Relaxed structures from a DFT study of interstitial H in amorphous In2O3

They can include metastable forms and reference structures, such as a clean host or a free molecule. Learned potentials proposed many of the starting structures, and made any amorphous part.

A periodic cell (1 H, 72 In and 108 O atoms, charge -1), relaxed in HSE06:
181
Lattice="13.4489 0 0 0 13.4489 0 0 0 13.4489" pbc="T T T"
O 9.48 6.671 0.029
In 5.121 0.592 0.071
O 9.035 3.864 0.213
In 2.21 12.53 0.231
In 2.448 7.699 0.26
In 5.064 10.24 0.268
O 4.03 6.364 0.413
In 13.295 10.44 0.362
O 9.711 0.588 0.486
O 6.832 1.54 0.701
O 12.171 1.69 0.943
In 10.724 8.318 0.87
O 3.371 0.59 1.148
O 7.08 7.469 1.111
In 8.508 12.007 1.14
In 7.979 5.465 1.232
O 1.397 9.213 1.232
O 3.539 11.302 1.15
In 11.636 13.111 1.195
In 10.235 2.563 1.266
O 6.966 10.541 1.29
O 1.036 6.397 1.375
O 0.428 12.353 1.408
In 2.146 2.193 1.576
In 12.684 5.054 1.576
O 4.264 8.806 1.625
O 3.513 3.792 1.791
O 12.252 9.486 1.962
O 10.358 11.634 1.956
O 11.642 6.779 2.061
In 5.091 6.988 2.117
O 0.685 3.65 2.18
O 6.155 5.103 2.579
In 7.539 9.042 2.591
In 0.012 7.896 2.734
O 9.579 8.678 2.716
In 2.823 10.018 2.661
In 7.333 1.42 2.755
O 11.345 3.737 2.756
O 7.735 12.898 2.839
O 8.887 2.679 2.902
In 1.993 5.175 2.913
In 12.794 2.292 3.215
O 8.864 5.653 3.201
O 1.34 1.293 3.339
O 11.978 0.325 3.384
In 11.004 10.253 3.429
In 4.762 3.814 3.502
O 3.54 6.418 3.517
In 0.53 12.801 3.517
O 5.588 1.975 3.699
O 0.263 5.972 3.849
O 6.392 7.671 3.81
In 10.417 6.984 3.856
O 1.419 8.813 3.954
O 2.098 11.569 4.012
In 9.828 3.858 4.359
In 7.055 5.796 4.388
O 7.339 10.102 4.446
O 12.706 11.301 4.386
O 2.891 3.749 4.491
O 11.859 8.449 4.469
O 3.94 9.712 4.473
In 7.601 12.202 4.828
O 9.835 11.246 4.881
O 5.485 12.557 4.967
O 13.341 3.072 5.143
In 2.88 7.716 5.071
In 1.81 2.055 5.299
O 10.966 5.439 5.312
In 11.422 12.757 5.263
O 7.678 0.804 5.438
O 5.495 4.613 5.388
In 5.691 9.103 5.358
In 3.669 11.784 5.433
In 0.765 10.206 5.452
In 5.536 1.062 5.569
O 10.413 2.274 5.631
O 0.052 0.249 5.732
In 13.189 5.258 5.688
O 9.493 7.76 5.728
O 8.205 4.717 5.765
O 3.325 0.684 6.061
In 8.773 9.724 6.076
O 4.666 7.419 6.172
In 3.526 4.739 6.337
O 1.965 6.069 6.276
In 11.487 8.348 6.545
O 1.945 8.834 6.624
In 12.092 2.38 6.833
O 1.986 11.478 6.774
O 12.75 9.935 6.929
O 7.782 11.395 6.922
In 9.052 1.287 6.982
O 7.065 8.71 7.007
O 4.721 10.551 6.983
O 10.494 13.074 7.034
O 2.343 3.091 7.134
In 9.375 5.963 7.055
O 12.862 6.878 7.111
In 6.62 4.095 7.222
O 5.472 2.26 7.278
O 12.906 4.187 7.549
In 0.932 13.144 7.525
O 10.165 10.048 7.824
In 5.739 7.167 7.89
In 1.299 7.329 7.937
O 4.777 5.12 8.024
In 3.031 10.032 8.033
In 3.599 1.577 8.124
O 8.043 2.883 8.19
O 7.439 5.913 8.19
O 13.422 1.538 8.263
O 10.518 7.378 8.259
In 6.415 10.369 8.27
O 10.711 1.848 8.437
O 10.321 4.691 8.388
In 9.235 11.984 8.456
O 8.098 0.247 8.586
In 0.941 3.394 8.837
In 12.031 5.749 8.812
In 12.247 10.381 8.849
O 2.359 0.093 8.988
O 13.123 12.242 9.057
O 0.806 5.758 9.249
O 2.686 8.309 9.167
O 5.465 8.649 9.271
In 6.765 1.628 9.38
In 9.397 8.725 9.418
In 9.658 3.17 9.629
In 11.886 0.625 9.668
O 4.882 0.963 9.708
O 2.9 2.944 9.678
H 3.236 7.081 9.742
O 8.191 10.468 9.713
O 5.774 11.642 9.747
O 0.179 9.054 9.764
O 2.685 11.058 9.886
In 4.319 4.471 10.028
O 6.226 3.788 10.29
O 10.397 12.599 10.32
In 7.301 5.728 10.409
O 3.52 6.38 10.416
O 11.046 9.59 10.42
In 4.124 12.604 10.387
In 1.106 12.573 10.662
O 8.434 7.522 10.781
O 0.398 3.655 10.883
O 11.697 6.186 10.867
O 8.886 4.5 11.021
In 2.002 9.343 10.955
O 13.293 0.676 11.18
O 7.943 1.653 11.171
O 10.875 2.065 11.214
In 1.435 5.491 11.224
In 5.133 7.814 11.177
In 12.554 8.005 11.188
In 6.987 11.241 11.347
In 2.737 2.194 11.656
In 9.534 0.497 11.83
O 2.768 13.446 11.787
O 3.061 4.36 11.904
O 1.137 7.421 11.944
In 10.44 10.877 11.949
O 3.615 8.891 12.228
O 6.343 9.403 12.188
O 1.212 11.066 12.223
In 10.372 5.203 12.281
In 12.838 2.421 12.368
O 8.587 12.067 12.412
O 5.375 12.232 12.47
O 4.684 2.389 12.556
In 7.301 3.011 12.556
In 7.984 8.14 12.734
O 12.134 8.92 12.893
O 11.886 11.856 12.973
O 1.34 2.134 13.149
O 11.947 4.26 13.241
O 6.509 4.772 13.206
O 9.401 9.552 13.206
In 4.47 4.391 13.447

A periodic cell (72 In and 108 O atoms), relaxed in r2SCAN:
180
Lattice="13.4489 0 0 0 13.4489 0 0 0 13.4489" pbc="T T T"
In 2.21 7.635 0.196
In 4.97 10.362 0.243
O 9.186 3.917 0.312
In 2.167 12.88 0.28
In 13.298 10.487 0.369
O 9.62 0.53 0.501
O 6.798 1.68 0.459
O 3.915 6.577 0.593
In 10.624 8.355 0.828
O 12.061 1.705 0.95
O 3.325 11.355 1.042
O 3.592 0.775 1.134
O 7.043 7.5 1.096
O 6.961 10.627 1.115
In 8.461 12.092 1.09
In 11.596 13.08 1.247
In 7.949 5.498 1.255
O 1.365 9.193 1.31
In 10.11 2.435 1.39
O 0.93 6.418 1.401
O 0.389 12.4 1.395
In 2.269 2.313 1.606
O 3.542 3.972 1.732
In 12.671 5.059 1.674
O 4.61 9.117 1.909
O 12.195 9.493 1.917
O 11.569 6.786 2.017
O 10.277 11.618 1.959
O 0.707 3.655 2.192
In 5.054 7.11 2.216
In 7.128 1.457 2.54
In 7.424 9.145 2.501
O 6.155 5.199 2.61
O 9.497 8.708 2.681
In 2.832 10.056 2.669
O 11.321 3.697 2.766
In 13.403 7.936 2.772
O 7.644 12.971 2.789
O 8.747 2.632 2.946
In 2.016 5.245 2.884
In 12.84 2.297 3.23
O 8.883 5.621 3.198
O 1.404 1.305 3.341
O 11.98 0.343 3.367
In 10.957 10.252 3.409
In 4.772 3.885 3.453
In 0.536 12.821 3.503
O 3.485 6.53 3.592
O 5.51 2.002 3.69
In 10.372 6.995 3.815
O 0.226 5.969 3.863
O 6.431 7.697 3.857
O 1.357 8.834 4.033
O 2.1 11.603 4.025
O 12.703 11.302 4.326
In 9.817 3.791 4.359
In 7.093 5.817 4.406
O 11.83 8.437 4.443
O 7.277 10.159 4.389
O 2.919 3.84 4.488
O 3.822 9.705 4.59
In 7.602 12.245 4.784
O 9.8 11.276 4.862
O 5.469 12.556 4.966
O 13.424 3.107 5.152
In 2.758 7.734 5.193
In 1.909 2.129 5.279
In 5.636 9.088 5.326
In 11.431 12.722 5.269
O 5.522 4.627 5.398
O 10.964 5.415 5.35
O 7.669 0.798 5.505
In 0.756 10.236 5.487
In 3.665 11.781 5.478
In 5.534 1.064 5.56
O 10.501 2.193 5.587
O 8.248 4.6 5.7
O 9.473 7.734 5.684
O 13.406 0.292 5.775
In 13.228 5.277 5.754
In 8.729 9.708 5.996
O 3.296 0.693 6.108
O 4.588 7.35 6.186
In 3.574 4.843 6.356
O 1.9 6.051 6.427
In 11.481 8.332 6.539
In 12.233 2.228 6.765
O 1.859 8.791 6.838
O 12.643 10.024 6.833
O 1.991 11.454 6.8
In 9.454 5.892 6.927
O 7.031 8.696 6.933
O 7.788 11.396 6.901
In 9.13 1.246 6.96
O 4.699 10.515 7.025
In 6.669 4.016 7.138
O 10.565 13.024 7.083
O 2.393 3.153 7.152
O 12.862 6.88 7.208
O 5.5 2.233 7.306
In 1.035 13.18 7.497
O 12.767 4.152 7.587
O 10.118 9.957 7.755
O 7.481 5.921 7.944
In 5.74 7.133 7.851
O 8.136 2.842 8.126
O 4.842 5.108 8.087
In 3.034 9.98 8.118
In 3.619 1.657 8.194
In 1.302 7.285 8.227
O 10.479 7.319 8.247
In 6.434 10.37 8.228
O 0.117 1.537 8.288
O 10.837 1.83 8.417
In 9.268 11.913 8.435
O 8.218 0.22 8.62
O 10.002 4.811 8.718
In 0.973 3.487 8.824
In 11.934 5.708 8.824
In 12.242 10.386 8.789
O 2.479 0.076 8.996
O 13.212 12.204 8.994
In 6.846 1.581 9.312
O 5.658 8.581 9.271
O 0.715 5.622 9.443
O 2.882 8.224 9.442
In 9.312 8.678 9.352
In 11.965 0.519 9.617
O 0.179 8.914 9.585
In 9.716 2.935 9.726
O 2.953 3.108 9.733
O 8.181 10.415 9.707
O 5.781 11.639 9.706
O 4.955 1.058 9.783
In 7.972 5.468 9.923
O 2.712 11.035 9.928
In 4.583 4.351 10.084
O 6.585 3.824 10.195
O 11.026 9.513 10.318
O 10.47 12.474 10.263
In 4.157 12.653 10.368
In 1.182 12.533 10.646
O 8.265 7.381 10.661
O 0.396 3.253 10.909
O 11.821 6.101 10.947
In 4.67 8.038 10.976
In 1.846 9.366 10.997
O 8.108 1.699 11.074
In 12.468 8.064 11.14
O 13.271 0.487 11.216
O 9.086 4.318 11.21
O 10.939 1.91 11.26
O 4.79 6.006 11.251
In 6.957 11.174 11.343
In 0.602 5.275 11.627
In 2.424 2.437 11.703
O 2.813 0.091 11.776
In 9.558 0.379 11.808
O 0.954 7.407 11.923
In 10.468 10.794 11.928
O 6.162 9.325 12.102
O 1.032 10.986 12.116
O 4.51 2.752 12.254
O 8.584 12.024 12.341
In 12.79 2.152 12.444
In 7.464 3.196 12.411
O 2.392 4.508 12.378
O 3.417 8.968 12.359
O 5.369 12.318 12.378
In 10.501 5.164 12.462
In 7.826 8.057 12.647
O 12.012 9.055 12.82
O 9.284 9.464 13.035
O 11.81 11.897 12.99
In 5.054 0.865 13.13
O 12.386 4.448 13.092
In 4.373 4.763 13.193
O 1.277 1.687 13.326
O 6.537 4.806 13.264
O 9.436 6.683 13.419
